Relaxed structures: Al0.875Ga0.125As0.25P0.6875Sb0.0625/AlP0.9375Sb0.0625 on AlAs0.4375P0.5625(001)

Each layer is strained to the substrate's lattice, and an alloy is one quasirandom cell.

Bulk Al0.875Ga0.125As0.25P0.6875Sb0.0625, strained in its (001) plane (14 Al, 4 As, 2 Ga, 11 P and 1 Sb atoms), relaxed in r2SCAN+rVV10:
32
Lattice="7.8517 0 0 0 7.8517 0 0 0 11.1023" pbc="T T T"
Ga 3.927 7.843 0.61
Al 3.933 3.94 0.691
Al 7.849 7.703 0.738
Al 7.844 4.058 0.823
P 1.996 3.957 2.107
P 5.854 3.957 2.107
As 1.995 7.827 2.111
As 5.855 7.826 2.112
Al 2.005 2.01 3.474
Al 5.846 2.016 3.465
Al 1.987 5.847 3.538
Al 5.863 5.84 3.529
P 3.932 1.986 4.87
As 7.845 1.982 4.868
P 3.933 5.869 4.873
P 7.843 5.869 4.869
Al 3.931 3.948 6.234
Al 3.966 7.834 6.181
Al 7.806 7.812 6.244
Al 7.847 3.965 6.295
P 1.993 3.963 7.602
P 5.859 3.955 7.608
As 1.988 7.818 7.604
P 5.856 7.822 7.608
Al 2.103 2.011 8.92
Ga 5.771 1.968 8.905
Al 5.871 5.88 9.018
Al 1.976 5.842 9.055
Sb 0 1.979 10.401
P 3.935 1.986 10.394
P 3.933 5.867 10.395
P 7.841 5.855 10.389

A superlattice of the two layers (45 Al, 7 As, 3 Ga, 39 P and 2 Sb atoms), relaxed in r2SCAN:
96
Lattice="7.8517 0 0 0 7.8517 0 0 0 33.0337" pbc="T T T"
Ga 3.925 7.841 0.648
Al 0.005 3.938 0.746
Al 3.921 3.936 0.715
Al 0.001 7.84 0.674
P 1.972 3.937 2.098
P 5.879 3.937 2.077
As 1.968 7.844 2.104
As 5.884 7.844 2.1
Al 2.008 2.009 3.485
Al 5.845 2.019 3.469
Al 1.959 5.845 3.512
Al 5.893 5.836 3.494
P 3.936 5.868 4.826
P 3.935 1.986 4.876
As 7.844 1.982 4.876
P 7.842 5.866 4.875
Al 3.932 3.959 6.224
Al 3.967 7.822 6.171
Al 7.806 7.81 6.25
Al 7.848 3.965 6.302
P 1.997 3.966 7.606
P 5.856 3.96 7.611
As 1.993 7.814 7.608
P 5.854 7.817 7.61
Al 2.106 2.012 8.927
Ga 5.772 1.969 8.909
Al 5.871 5.88 9.027
Al 1.976 5.841 9.066
Sb 0 1.979 10.417
P 3.937 1.988 10.404
P 3.934 5.865 10.408
P 7.84 5.853 10.405
Ga 3.927 7.843 11.725
Al 3.937 3.94 11.812
Al 7.839 4.06 11.95
Al 7.848 7.698 11.86
P 2 3.961 13.227
P 5.849 3.962 13.248
As 1.998 7.823 13.232
As 5.852 7.821 13.237
Al 2.005 2.011 14.588
Al 5.845 2.008 14.595
Al 2 5.845 14.668
Al 5.849 5.849 14.679
As 0.001 1.976 15.989
P 3.923 1.979 15.996
P 0.001 5.876 15.991
P 3.922 5.874 16.049
Al 3.923 0.007 17.355
Al 3.924 3.919 17.384
Al 0 3.969 17.404
Al 0.001 7.809 17.377
P 1.97 3.935 18.74
P 5.88 3.935 18.738
P 1.971 7.843 18.72
P 5.879 7.843 18.717
Al 1.972 1.959 20.064
Al 5.878 1.959 20.062
Al 1.973 5.893 20.095
Al 5.877 5.893 20.093
P 3.926 1.961 21.435
P 7.851 1.96 21.377
P 7.851 5.892 21.434
P 3.926 5.892 21.461
Al -0.001 3.893 22.747
Al -0.001 0.033 22.75
Al 3.925 0.006 22.804
Al 3.926 3.92 22.801
P 1.935 0.032 24.125
P 5.916 0.032 24.125
P 1.935 3.894 24.125
P 5.916 3.894 24.125
Al 1.824 5.89 25.413
Al 6.027 5.89 25.413
Al 1.952 1.962 25.538
Al 5.899 1.962 25.538
P -0.001 1.961 26.905
P 3.926 1.959 26.9
P -0.001 5.892 26.907
Sb 3.926 5.892 26.906
Al 7.851 0.01 28.277
Al -0.001 3.917 28.266
Al 3.926 0.14 28.404
Al 3.926 3.786 28.391
P 1.931 0.028 29.691
P 5.921 0.029 29.694
P 1.932 3.898 29.673
P 5.92 3.898 29.675
Al 1.959 5.881 31.002
Al 5.893 5.88 31.006
Al 1.928 1.972 31.059
Al 5.924 1.973 31.063
P 3.924 5.87 32.345
P 0.002 1.981 32.433
P 3.924 1.981 32.371
P 0.002 5.871 32.37
